Relaxed point defects in YScO3 (Ibca)

Each is one defect in a periodic cell, named by the atoms that it adds and removes. Nearby atoms may have rearranged, and its site needn't be the most stable one. Unless it was free, the lattice is the bulk crystal's, which may come from another functional.

One interstitial Cu atom (CuO96Sc32Y32, charge +1), relaxed in r2SCAN:
161
Lattice="-10.1873 -10.2126 0 -10.1873 10.2126 0 -10.1873 0 -10.2933" pbc="T T T"
Y -22.921 -5.431 -10.29
Y -22.921 -0.326 -10.282
Y -28.008 0.331 -10.292
Y -17.828 5.438 -10.284
Y -15.28 -2.551 -9.993
Y -20.369 -7.65 -9.924
Y -25.468 -2.549 -9.92
Y -20.385 2.555 -9.929
O -18.768 -6.346 -9.078
O -23.866 -3.858 -9.077
O -13.645 -3.841 -9.075
O -27.074 -1.244 -9.077
O -16.868 -1.221 -9.073
O -11.781 1.247 -9.084
O -21.979 1.253 -9.077
O -18.784 3.867 -9.076
O -19.247 -3.558 -8.998
O -21.485 -1.534 -8.999
O -11.238 -1.517 -9.041
O -26.582 1.542 -9.002
O -16.441 1.608 -9.018
O -24.35 3.565 -9.007
O -14.163 3.564 -9.004
O -19.274 6.649 -9.003
O -14.097 -1.057 -8.664
O -19.18 -9.1 -8.629
O -21.561 -6.21 -8.63
O -16.446 -3.978 -8.637
O -24.277 -1.105 -8.626
O -19.191 1.113 -8.634
O -21.563 4.014 -8.637
O -16.473 6.216 -8.627
Sc -12.436 -2.634 -7.831
Sc -17.824 -7.664 -7.721
Sc -14.914 -5.164 -7.726
Sc -19.996 -5.111 -7.714
Sc -22.918 -2.552 -7.717
Sc -17.868 -2.549 -7.741
Sc -25.842 0.001 -7.718
Sc -20.749 0.006 -7.717
Sc -10.538 0.029 -7.713
Sc -15.735 0.175 -7.745
Sc -22.914 2.551 -7.712
Sc -17.862 2.589 -7.711
Sc -12.732 2.563 -7.728
Sc -19.978 5.094 -7.725
Sc -14.904 5.112 -7.718
Sc -17.827 7.668 -7.715
Cu -14.777 -2.129 -7.261
O -16.467 -6.224 -6.818
O -21.553 -4 -6.805
O -11.354 -4.028 -6.782
O -19.172 -1.1 -6.804
O -8.995 -1.099 -6.793
O -24.276 1.105 -6.804
O -14.118 1.129 -6.826
O -16.475 4.013 -6.798
O -16.882 -8.965 -6.357
O -19.26 -6.648 -6.436
O -13.668 -6.361 -6.355
O -18.759 -3.855 -6.362
O -16.402 -1.533 -6.382
O -11.767 -1.28 -6.392
O -21.968 -1.246 -6.356
O -16.902 1.269 -6.36
O -21.488 1.544 -6.434
O -11.315 1.525 -6.439
O -19.262 3.575 -6.432
O -13.674 3.862 -6.36
O -18.77 6.358 -6.355
O -14.158 6.647 -6.437
O -16.395 8.675 -6.436
O -14.261 -3.675 -6.333
Y -15.278 -7.667 -5.511
Y -20.369 -2.551 -5.514
Y -10.162 -2.553 -5.482
Y -15.276 2.578 -5.505
Y -12.753 0.297 -5.176
Y -12.73 5.437 -5.15
Y -17.827 -5.441 -5.149
Y -12.743 -4.788 -5.105
Y -17.833 -0.322 -5.121
Y -7.631 -0.324 -5.143
Y -22.915 0.328 -5.147
Y -17.828 4.786 -5.136
Y -10.195 2.543 -4.784
Y -20.377 2.556 -4.772
Y -15.279 7.658 -4.781
Y -15.307 -2.58 -4.6
O -14.16 -8.674 -3.854
O -16.402 -6.654 -3.856
O -11.791 -6.354 -3.924
O -16.916 -3.883 -3.888
O -19.26 -1.531 -3.851
O -13.67 -1.253 -3.912
O -8.589 1.246 -3.935
O -18.768 1.254 -3.93
O -14.162 1.527 -3.87
O -16.398 3.572 -3.85
O -11.792 3.852 -3.94
O -16.885 6.359 -3.933
O -11.297 6.642 -3.858
O -13.675 8.965 -3.941
O -11.303 -3.569 -3.846
O -9.062 -1.54 -3.848
O -6.276 -1.105 -3.483
O -21.559 1.11 -3.481
O -11.386 1.084 -3.51
O -19.188 4.003 -3.48
O -9.005 3.994 -3.493
O -14.09 6.212 -3.487
O -14.087 -4.013 -3.424
O -16.485 -1.102 -3.44
Sc -12.73 -7.662 -2.57
Sc -10.558 -5.107 -2.558
Sc -7.639 -2.549 -2.576
Sc -19.996 0.012 -2.57
Sc -14.892 0.017 -2.555
Sc -9.816 0.002 -2.58
Sc -4.714 0.004 -2.583
Sc -12.733 2.543 -2.587
Sc -17.828 2.561 -2.565
Sc -7.65 2.55 -2.579
Sc -15.654 5.104 -2.58
Sc -10.569 5.093 -2.582
Sc -12.727 7.659 -2.59
Sc -15.676 -5.134 -2.545
Sc -17.852 -2.56 -2.549
Sc -12.713 -2.545 -2.545
O -14.096 -6.22 -1.655
O -8.993 -4.001 -1.654
O -16.464 1.114 -1.659
O -6.281 1.104 -1.661
O -14.095 3.996 -1.669
O -8.999 6.202 -1.663
O -11.371 9.111 -1.669
O -11.37 -1.102 -1.65
O -11.303 -6.645 -1.286
O -16.403 -3.568 -1.278
O -6.209 -3.569 -1.298
O -14.159 -1.535 -1.282
O -3.961 -1.532 -1.303
O -19.254 1.544 -1.286
O -9.081 1.538 -1.296
O -11.311 3.561 -1.298
O -11.776 -3.856 -1.199
O -18.772 -1.243 -1.211
O -8.577 -1.246 -1.212
O -13.674 1.249 -1.215
O -3.485 1.246 -1.214
O -16.882 3.865 -1.209
O -6.705 3.856 -1.209
O -11.795 6.353 -1.218
Y -10.179 -2.546 -0.363
Y -15.282 2.553 -0.371
Y -5.089 2.556 -0.381
Y -10.171 7.65 -0.407
Y -7.638 -4.778 0
Y -2.529 -0.315 -0.024
Y -7.653 0.337 -0.014
Y -12.736 4.772 -0.015

One interstitial C atom (CO48Sc16Y16, charge +2), loosely relaxed in r2SCAN:
81
Lattice="-10.1873 0 0 0 -10.2126 0 0 0 10.2933" pbc="T T T"
Y -7.617 -9.938 0.048
Y -2.519 -5.437 0.026
Y -5.073 -2.577 0.375
Y -10.118 -7.643 0.854
O -1.631 -8.972 1.223
O -3.463 -3.895 1.184
O -6.691 -1.26 1.181
O -6.185 -8.696 1.301
O -3.976 -6.647 1.279
O -8.472 -6.327 1.306
O -9.058 -3.556 1.284
O -1.126 -1.554 1.268
O -8.928 -9.186 1.696
O -1.205 -6.172 1.733
O -6.267 -4.009 1.667
O -3.897 -1.133 1.666
Sc -2.604 -7.692 2.593
Sc -7.527 -7.647 2.63
Sc -4.702 -5.116 2.569
Sc -9.769 -5.047 2.62
Sc -7.621 -2.559 2.572
Sc -2.537 -2.591 2.555
Sc -0.389 -0.077 2.587
Sc -5.457 -0.026 2.569
O -3.927 -9.107 3.439
O -6.252 -6.217 3.499
O -1.17 -4.019 3.499
O -8.991 -1.115 3.487
O -1.12 -8.69 3.807
O -3.949 -3.598 3.849
O -6.21 -1.544 3.85
O -9.058 -6.669 3.865
O -8.561 -3.86 3.93
O -1.597 -1.287 3.89
O -6.681 -8.973 3.968
O -3.476 -6.379 3.956
Y -10.18 -2.558 4.744
Y -5.079 -7.675 4.764
Y -2.6 -9.971 5.062
Y -7.619 -5.424 5.131
Y -2.524 -4.82 5.157
Y -7.64 -0.323 5.155
Y -0.01 -7.702 5.506
Y -5.1 -2.59 5.492
O -4.049 -8.776 6.389
O -6.168 -6.649 6.432
O -6.684 -3.877 6.388
O -1.101 -3.552 6.411
O -9.064 -1.593 6.412
O -3.522 -1.294 6.358
O -8.605 -8.989 6.468
O -1.57 -6.381 6.476
O -1.22 -9.287 6.6
O -8.962 -6.204 6.779
O -3.895 -4.041 6.797
O -6.298 -1.126 6.798
Sc -2.698 -7.797 7.591
Sc -7.518 -7.58 7.609
Sc -0.279 -4.957 7.638
Sc -9.927 -0.153 7.592
Sc -5.437 -5.074 7.734
Sc -2.586 -2.58 7.723
Sc -7.608 -2.537 7.727
Sc -4.76 -0.076 7.713
O -6.406 -9.086 8.649
O -3.806 -6.273 8.638
O -8.957 -3.93 8.607
O -1.243 -1.164 8.606
C -0.654 -7.726 8.684
O -9.794 -8.479 8.926
O -3.579 -9.027 9.038
O -1.557 -3.924 9.047
O -6.192 -3.566 9.01
O -3.988 -1.577 8.999
O -8.659 -1.136 9.047
O -6.678 -6.343 9.058
O -0.534 -6.517 9.219
Y -5.102 -7.674 9.924
Y -0.002 -2.545 9.923
Y -7.635 -4.775 10.288
Y -2.558 -0.327 10.281

One interstitial C atom (CO48Sc16Y16, charge +4), loosely relaxed in r2SCAN:
81
Lattice="-10.1873 0 0 0 -10.2126 0 0 0 10.2933" pbc="T T T"
Y -7.621 -4.778 0.002
Y -7.631 -9.917 0.06
Y -2.577 -5.416 0.06
Y -5.08 -2.54 0.363
Y -10.163 -7.632 0.777
O -3.485 -3.873 1.176
O -1.121 -1.539 1.247
O -6.7 -1.239 1.185
O -1.617 -8.977 1.296
O -6.23 -8.683 1.302
O -3.993 -6.658 1.303
O -8.53 -6.327 1.273
O -9.054 -3.556 1.278
O -3.894 -1.101 1.649
O -8.97 -9.142 1.702
O -1.231 -6.173 1.693
O -6.269 -3.987 1.656
Sc -2.544 -2.578 2.536
Sc -5.49 -0.031 2.547
Sc -7.566 -7.647 2.612
Sc -2.632 -7.647 2.582
Sc -4.734 -5.084 2.575
Sc -9.778 -5.032 2.59
Sc -7.618 -2.559 2.565
Sc -0.386 -0.077 2.596
O -3.95 -9.109 3.424
O -6.278 -6.202 3.486
O -1.178 -4.01 3.461
O -8.993 -1.117 3.48
O -3.961 -3.572 3.83
O -6.197 -1.536 3.841
O -9.08 -6.644 3.86
O -3.495 -6.364 3.947
O -8.565 -3.868 3.91
O -1.608 -1.29 3.889
O -6.705 -8.959 3.959
O -1.151 -8.753 3.989
Y -5.107 -7.653 4.734
Y -10.178 -2.574 4.717
Y -2.7 -9.986 4.951
Y -7.617 -5.413 5.121
Y -2.536 -4.786 5.114
Y -7.629 -0.335 5.129
Y -10.158 -7.619 5.454
Y -5.084 -2.571 5.488
O -8.696 -9.042 6.429
O -3.941 -8.711 6.37
O -6.157 -6.66 6.427
O -1.603 -6.364 6.421
O -6.664 -3.879 6.365
O -1.088 -3.557 6.402
O -9.008 -1.671 6.398
O -3.477 -1.259 6.366
O -8.963 -6.239 6.799
O -3.886 -4.022 6.795
O -6.266 -1.113 6.801
O -0.979 -8.749 7.521
Sc -7.496 -7.608 7.6
Sc -2.9 -7.532 7.613
Sc -0.287 -4.96 7.599
Sc -5.468 -5.047 7.724
Sc -7.553 -2.593 7.722
Sc -2.576 -2.589 7.707
Sc -9.717 -0.326 7.66
Sc -4.728 -0.056 7.724
C -0.407 -8.108 8.469
O -1.179 -1.167 8.55
O -6.388 -9.102 8.64
O -8.955 -3.977 8.603
O -3.917 -6.17 8.68
O -3.539 -8.926 9.037
O -9.5 -8.571 8.996
O -0.956 -7.047 8.974
O -6.72 -6.361 9.042
O -1.52 -4.019 9.034
O -6.182 -3.567 9.005
O -3.951 -1.543 8.992
O -8.598 -1.211 9.061
Y -0.008 -2.601 9.935
Y -5.152 -7.669 9.96
Y -2.554 -0.301 10.284

One interstitial C atom (CO48Sc16Y16, atomic moments summing to 1.3 μB), loosely relaxed in r2SCAN:
81
Lattice="-10.1873 0 0 0 -10.2126 0 0 0 10.2933" pbc="T T T"
Y -5.12 -2.533 0.36
Y -0.116 -7.568 0.58
O -3.523 -3.844 1.199
O -6.739 -1.225 1.192
O -1.694 -8.971 1.266
O -6.255 -8.676 1.275
O -4.028 -6.641 1.288
O -8.609 -6.292 1.301
O -9.072 -3.56 1.284
O -1.126 -1.545 1.273
O -3.928 -1.092 1.646
O -9.038 -9.085 1.684
O -1.275 -6.152 1.735
O -6.304 -3.987 1.652
Sc -5.508 -10.209 2.552
Sc -7.661 -7.655 2.578
Sc -2.617 -7.664 2.603
Sc -9.813 -5.077 2.6
Sc -4.744 -5.097 2.564
Sc -2.572 -2.555 2.559
Sc -7.664 -2.545 2.552
Sc -0.414 -0.004 2.578
O -3.951 -9.102 3.464
O -6.301 -6.208 3.473
O -1.215 -3.99 3.48
O -9.023 -1.102 3.479
O -3.98 -3.574 3.846
O -6.222 -1.542 3.838
O -6.725 -8.966 3.934
O -1.147 -8.664 3.856
O -9.099 -6.647 3.876
O -3.529 -6.352 3.944
O -8.599 -3.854 3.917
O -1.63 -1.246 3.915
Y -0.033 -2.568 4.743
Y -5.113 -7.664 4.756
Y -2.601 -9.895 5.115
Y -7.651 -5.416 5.12
Y -2.542 -4.803 5.142
Y -7.647 -0.34 5.145
Y -10.178 -7.699 5.534
Y -5.098 -2.562 5.496
O -6.679 -3.873 6.347
O -3.503 -1.267 6.35
O -8.571 -8.995 6.413
O -4.015 -8.685 6.429
O -6.167 -6.603 6.396
O -1.593 -6.386 6.373
O -1.116 -3.592 6.433
O -9.044 -1.644 6.376
O -1.234 -9.197 6.72
O -8.967 -6.221 6.772
O -3.897 -4.015 6.783
O -6.287 -1.122 6.791
Sc -7.494 -7.591 7.601
Sc -9.95 -0.222 7.584
Sc -2.534 -7.689 7.734
Sc -5.441 -5.083 7.72
Sc -0.377 -5.146 7.734
Sc -7.624 -2.586 7.714
Sc -2.579 -2.6 7.713
Sc -4.729 -0.024 7.709
O -6.309 -9.124 8.612
O -3.882 -6.242 8.609
O -9.004 -4.046 8.633
O -1.24 -1.21 8.597
C -9.571 -8.855 8.973
O -6.593 -6.304 9.036
O -6.211 -3.562 8.999
O -3.991 -1.552 8.998
O -8.586 -1.311 9.048
O -3.501 -8.988 9.067
O -1.146 -6.649 9.055
O -1.613 -3.894 9.071
O -8.736 -7.88 9.269
Y -5.105 -7.684 9.914
Y -0.003 -2.593 9.921
Y -7.699 -9.892 10.277
Y -2.595 -5.428 10.286
Y -7.649 -4.82 10.277
Y -2.54 -0.337 10.274

One interstitial C atom (CO48Sc16Y16, charge +1, atomic moments summing to 0.7 μB), loosely relaxed in r2SCAN:
81
Lattice="-10.1873 0 0 0 -10.2126 0 0 0 10.2933" pbc="T T T"
Y -7.605 -4.77 0.001
Y -10.094 -7.589 0.305
Y -5.084 -2.538 0.379
O -1.365 -8.927 1.1
O -8.561 -6.299 1.243
O -3.459 -3.78 1.212
O -6.716 -1.245 1.198
O -6.337 -8.591 1.292
O -3.951 -6.603 1.28
O -9.067 -3.567 1.296
O -1.128 -1.532 1.302
O -1.182 -6.203 1.632
O -8.949 -9.088 1.68
O -6.257 -3.995 1.667
O -3.839 -0.976 1.947
C -3.742 -9.79 2.096
Sc -2.453 -7.666 2.435
Sc -5.851 -10.195 2.587
Sc -0.324 -10.202 2.554
Sc -7.678 -7.612 2.579
Sc -9.796 -5.106 2.577
Sc -4.703 -5.116 2.582
Sc -7.664 -2.598 2.591
Sc -2.44 -2.627 2.639
O -3.938 -9.435 3.444
O -6.254 -6.198 3.513
O -1.175 -4.03 3.506
O -8.983 -1.111 3.498
O -1.152 -8.698 3.826
O -9.085 -6.624 3.867
O -3.452 -6.459 3.913
O -8.58 -3.879 3.938
O -3.951 -3.611 3.872
O -6.281 -1.597 3.884
O -6.746 -8.95 3.973
O -1.562 -1.281 3.971
Y -5.089 -7.677 4.781
Y -10.164 -2.579 4.81
Y -2.468 -9.941 5.223
Y -7.623 -5.436 5.164
Y -2.544 -4.831 5.161
Y -7.646 -0.357 5.209
Y -10.173 -7.663 5.505
Y -5.078 -2.559 5.519
O -8.575 -8.969 6.365
O -3.951 -8.704 6.379
O -6.16 -6.66 6.42
O -1.571 -6.368 6.359
O -6.679 -3.869 6.384
O -1.123 -3.582 6.442
O -3.476 -1.27 6.401
O -9.063 -1.56 6.461
O -1.155 -9.115 6.815
O -8.972 -6.223 6.81
O -3.893 -4.019 6.817
O -6.262 -1.12 6.831
Sc -7.601 -7.659 7.709
Sc -2.533 -7.639 7.715
Sc -5.448 -5.119 7.737
Sc -0.348 -5.103 7.716
Sc -7.617 -2.563 7.739
Sc -2.535 -2.568 7.74
Sc -9.79 -0.003 7.73
Sc -4.693 -0.003 7.727
O -6.25 -9.114 8.637
O -3.893 -6.225 8.637
O -8.97 -4.004 8.643
O -1.17 -1.097 8.63
O -3.455 -8.951 9.033
O -9.036 -8.659 8.973
O -1.113 -6.619 8.988
O -6.156 -3.552 9.038
O -6.671 -6.362 9.087
O -1.574 -3.849 9.078
O -3.951 -1.495 9.082
O -8.575 -1.25 9.083
Y -10.175 -2.548 9.933
Y -5.059 -7.699 9.97
Y -7.653 -9.864 10.251
Y -2.545 -5.398 10.271
Y -2.473 -0.243 10.274

One interstitial C atom (CO48Sc16Y16, charge +3, atomic moments summing to 0.5 μB), loosely relaxed in r2SCAN:
81
Lattice="-10.1873 0 0 0 -10.2126 0 0 0 10.2933" pbc="T T T"
Y -7.653 -9.926 0.037
Y -7.624 -4.784 0.005
Y -2.571 -5.415 0.065
Y -5.095 -2.552 0.355
Y -10.154 -7.61 0.822
O -1.629 -8.967 1.223
O -3.5 -3.876 1.167
O -1.127 -1.545 1.226
O -6.716 -1.247 1.173
O -6.232 -8.696 1.3
O -4.007 -6.643 1.294
O -8.512 -6.314 1.308
O -9.066 -3.558 1.275
O -3.91 -1.108 1.624
O -8.968 -9.149 1.7
O -1.23 -6.146 1.708
O -6.28 -3.992 1.66
Sc -2.557 -2.583 2.522
Sc -7.559 -7.653 2.624
Sc -2.634 -7.686 2.589
Sc -4.741 -5.099 2.573
Sc -9.782 -5.018 2.617
Sc -7.639 -2.559 2.565
Sc -0.402 -0.075 2.561
Sc -5.481 -0.038 2.551
O -3.943 -9.118 3.434
O -6.28 -6.216 3.504
O -1.185 -3.991 3.47
O -9.007 -1.114 3.464
O -3.959 -3.586 3.826
O -6.212 -1.55 3.832
O -1.637 -1.279 3.825
O -1.174 -8.677 3.854
O -9.085 -6.67 3.872
O -3.506 -6.373 3.937
O -8.582 -3.858 3.93
O -6.699 -8.971 3.964
Y -5.092 -7.674 4.749
Y -0.024 -2.527 4.74
Y -2.628 -10.01 4.992
Y -7.641 -5.422 5.134
Y -2.532 -4.811 5.11
Y -7.637 -0.35 5.129
Y -10.172 -7.698 5.454
Y -5.089 -2.582 5.473
O -3.498 -1.278 6.347
O -3.924 -8.721 6.382
O -6.164 -6.667 6.425
O -1.606 -6.418 6.412
O -6.662 -3.89 6.366
O -1.099 -3.581 6.398
O -8.961 -1.72 6.388
O -8.664 -9.05 6.46
O -8.98 -6.262 6.793
O -3.89 -4.04 6.779
O -6.265 -1.121 6.792
Sc -7.505 -7.619 7.612
Sc -2.882 -7.565 7.633
Sc -0.284 -4.982 7.605
Sc -9.82 -0.319 7.553
O -0.962 -8.708 7.746
Sc -5.467 -5.06 7.717
Sc -7.57 -2.58 7.715
Sc -2.573 -2.593 7.693
Sc -4.739 -0.063 7.71
O -6.375 -9.109 8.643
C -0.296 -7.979 8.559
O -8.957 -3.989 8.605
O -1.219 -1.191 8.564
O -3.899 -6.183 8.678
O -3.561 -8.94 9.043
O -9.34 -8.398 9.027
O -0.808 -6.859 9.008
O -6.707 -6.362 9.05
O -1.535 -4.008 9.03
O -6.187 -3.582 9.003
O -3.978 -1.551 8.978
O -8.636 -1.193 9.026
Y -0.008 -2.588 9.913
Y -5.148 -7.668 9.967
Y -2.554 -0.314 10.255

One interstitial Al atom (AlO48Sc16Y16, charge +3), loosely relaxed in r2SCAN:
81
Lattice="-10.1873 0 0 0 -10.2126 0 0 0 10.2933" pbc="T T T"
Y -7.627 -4.78 0.032
Y -2.563 -0.328 0.033
Y -0.002 -7.656 0.353
Y -5.093 -2.552 0.615
O -1.607 -8.975 1.188
O -8.578 -6.346 1.19
O -3.463 -3.878 1.242
O -6.724 -1.231 1.243
O -6.221 -8.67 1.257
O -3.967 -6.65 1.254
O -9.066 -3.566 1.294
O -1.118 -1.541 1.292
O -9 -9.112 1.63
O -1.188 -6.206 1.635
O -6.299 -4.01 1.71
O -3.886 -1.099 1.712
Sc -7.657 -7.661 2.547
Sc -2.53 -7.66 2.545
Sc -0.378 -10.183 2.557
Sc -5.488 -10.144 2.559
Sc -4.697 -5.176 2.56
Sc -9.808 -5.136 2.556
Sc -2.478 -2.564 2.558
Sc -7.706 -2.546 2.559
O -3.91 -9.099 3.462
O -6.276 -6.222 3.462
O -1.182 -4.035 3.495
O -9.005 -1.074 3.493
O -1.119 -8.672 3.832
O -9.068 -6.647 3.833
O -6.712 -8.964 3.913
O -3.473 -6.356 3.913
O -8.578 -3.846 3.932
O -3.941 -3.624 3.851
O -6.245 -1.483 3.852
O -1.61 -1.261 3.932
Y -5.091 -7.659 4.724
Y -0.001 -2.554 4.729
Y -2.552 -9.884 5.113
Y -7.633 -5.432 5.112
Y -2.507 -4.801 5.096
Y -7.682 -0.306 5.093
Y -5.093 -2.553 5.266
Y 0 -7.661 5.486
O -8.587 -8.98 6.35
O -1.598 -6.339 6.349
O -3.959 -8.614 6.406
O -6.23 -6.706 6.405
O -6.637 -3.874 6.359
O -1.113 -3.567 6.406
O -9.072 -1.542 6.406
O -3.549 -1.231 6.358
O -1.19 -9.112 6.789
O -8.996 -6.208 6.786
O -4.062 -3.729 7.095
O -6.125 -1.379 7.095
Sc -9.816 -10.167 7.716
Sc -4.675 -10.004 7.688
Sc -7.688 -7.666 7.704
Sc -2.5 -7.653 7.701
Sc -5.512 -5.319 7.688
Sc -0.37 -5.154 7.718
Sc -7.88 -2.622 7.655
Sc -2.306 -2.484 7.654
Al -5.093 -2.554 7.973
O -6.285 -9.081 8.567
O -3.902 -6.24 8.572
O -8.99 -4.035 8.647
O -1.194 -1.074 8.651
O -9.071 -8.676 8.984
O -1.117 -6.646 8.981
O -1.577 -3.835 9.042
O -6.118 -3.503 9.024
O -4.065 -1.609 9.022
O -8.61 -1.272 9.044
O -3.498 -8.993 9.056
O -6.687 -6.328 9.058
Y -5.095 -7.665 9.927
Y -10.186 -2.558 9.962
Y -7.638 -9.906 10.263
Y -2.539 -5.415 10.265

One interstitial Al atom (AlO48Sc16Y16, charge +1), loosely relaxed in r2SCAN:
81
Lattice="-10.1873 0 0 0 -10.2126 0 0 0 10.2933" pbc="T T T"
Y -7.725 -9.869 0.014
Y -5.116 -2.509 0.323
Y -0.024 -7.749 0.358
O -8.615 -6.339 1.186
O -3.568 -3.868 1.16
O -1.306 -1.738 1.222
O -6.722 -1.237 1.222
O -6.248 -8.651 1.304
O -3.958 -6.627 1.331
O -9.066 -3.561 1.278
O -1.887 -9.178 1.535
O -6.299 -3.998 1.637
O -1.177 -6.224 1.662
O -3.918 -0.99 1.672
O -8.97 -8.975 1.797
Sc -0.099 -0.206 2.231
Sc -2.525 -2.816 2.512
Sc -5.697 -10.21 2.581
Sc -7.65 -7.588 2.578
Sc -9.767 -5.112 2.551
Sc -4.786 -5.125 2.57
Sc -7.634 -2.614 2.559
Al -2.825 -0.018 2.618
Sc -2.453 -7.423 2.687
O -6.286 -6.203 3.513
O -1.204 -4.024 3.487
O -9.015 -1.165 3.45
O -3.935 -9.28 3.559
O -1.846 -1.061 3.693
O -3.981 -3.608 3.83
O -6.263 -1.565 3.848
O -6.719 -8.964 3.937
O -9.071 -6.605 3.864
O -8.626 -3.855 3.949
O -1.306 -8.495 4.03
O -3.554 -6.354 3.991
Y -5.11 -7.69 4.815
Y -0.016 -2.549 4.763
Y -7.628 -5.41 5.17
Y -2.564 -4.812 5.196
Y -7.662 -0.336 5.17
Y -2.431 -9.838 5.44
Y -5.068 -2.534 5.484
Y -10.146 -7.625 5.553
O -6.641 -3.853 6.33
O -8.551 -8.961 6.384
O -6.163 -6.629 6.422
O -1.577 -6.33 6.405
O -1.102 -3.59 6.396
O -9.074 -1.562 6.376
O -3.457 -1.278 6.36
O -3.955 -8.673 6.47
O -8.958 -6.179 6.821
O -3.899 -4.024 6.783
O -6.25 -1.082 6.761
O -1.117 -9.027 6.966
Sc -7.576 -7.645 7.73
Sc -5.447 -5.1 7.72
Sc -0.341 -5.092 7.737
Sc -7.62 -2.557 7.663
Sc -2.524 -2.627 7.699
Sc -4.747 -0.007 7.74
Sc -9.742 -10.152 7.826
Sc -2.523 -7.589 7.778
O -1.134 -1.238 8.384
O -8.965 -3.967 8.605
O -6.241 -9.119 8.651
O -3.879 -6.196 8.657
O -8.933 -8.493 9.018
O -1.104 -6.647 9.046
O -6.184 -3.55 8.991
O -3.924 -1.536 9
O -8.429 -1.224 8.958
O -3.443 -8.943 9.104
O -6.628 -6.338 9.084
O -1.558 -3.871 9.079
Y -10.1 -2.465 9.886
Y -5.072 -7.677 9.959
Y -2.333 -0.344 10.015
Y -7.642 -4.784 10.247
Y -2.54 -5.413 10.27

One interstitial Al atom (AlO48Sc16Y16, charge -1), loosely relaxed in r2SCAN:
81
Lattice="-10.1873 0 0 0 -10.2126 0 0 0 10.2933" pbc="T T T"
Y -7.762 -9.858 0.01
Y -0.056 -7.757 0.339
Y -5.112 -2.491 0.314
O -3.578 -3.858 1.15
O -8.612 -6.331 1.209
O -1.325 -1.735 1.184
O -6.75 -1.244 1.201
O -6.279 -8.641 1.304
O -3.979 -6.606 1.33
O -9.073 -3.594 1.26
O -1.971 -9.15 1.525
O -6.289 -4.012 1.614
O -3.993 -0.957 1.627
O -1.196 -6.209 1.663
O -8.997 -8.95 1.844
Sc -2.496 -2.795 2.481
Al -2.923 -10.209 2.578
Sc -0.161 -10.209 2.585
Sc -7.66 -7.571 2.586
Sc -9.768 -5.105 2.572
Sc -4.796 -5.103 2.575
Sc -7.658 -2.642 2.562
Sc -5.759 -0.001 2.577
Sc -2.495 -7.407 2.663
O -8.997 -1.265 3.296
O -4.001 -9.264 3.532
O -6.29 -6.198 3.529
O -1.197 -4.001 3.481
O -1.968 -1.057 3.627
O -3.979 -3.601 3.817
O -6.285 -1.57 3.846
O -6.754 -8.966 3.947
O -9.074 -6.618 3.885
O -8.614 -3.88 3.937
O -1.34 -8.467 3.968
O -3.58 -6.349 3.996
Y -5.114 -7.718 4.833
Y -0.056 -2.456 4.804
Y -7.772 -0.351 5.14
Y -7.637 -5.401 5.189
Y -2.54 -4.811 5.175
Y -2.291 -9.886 5.445
Y -10.094 -7.727 5.549
Y -5.066 -2.517 5.467
O -6.586 -3.875 6.34
O -3.448 -1.275 6.339
O -6.144 -6.629 6.435
O -1.552 -6.337 6.366
O -1.104 -3.597 6.393
O -8.892 -1.808 6.367
O -8.437 -8.974 6.468
O -3.907 -8.668 6.462
O -8.95 -6.211 6.819
O -3.876 -4.025 6.766
O -6.222 -1.071 6.758
O -1.12 -8.933 7.088
Sc -9.774 -10.203 7.734
Sc -4.717 -10.21 7.721
Sc -5.42 -5.104 7.718
Sc -0.324 -5.104 7.72
Sc -7.561 -2.556 7.678
Sc -2.519 -2.625 7.689
Sc -7.56 -7.651 7.761
Sc -2.519 -7.583 7.753
O -1.123 -1.274 8.354
O -8.95 -3.999 8.621
O -6.221 -9.139 8.682
O -3.875 -6.183 8.675
O -1.101 -6.609 9.046
O -6.145 -3.58 9.004
O -3.91 -1.54 8.979
O -8.435 -1.236 8.978
O -3.449 -8.934 9.102
O -8.889 -8.404 9.073
O -6.584 -6.335 9.1
O -1.552 -3.871 9.074
Y -10.095 -2.484 9.89
Y -5.065 -7.691 9.974
Y -2.293 -0.323 9.999
Y -7.637 -4.81 10.25
Y -2.54 -5.396 10.264
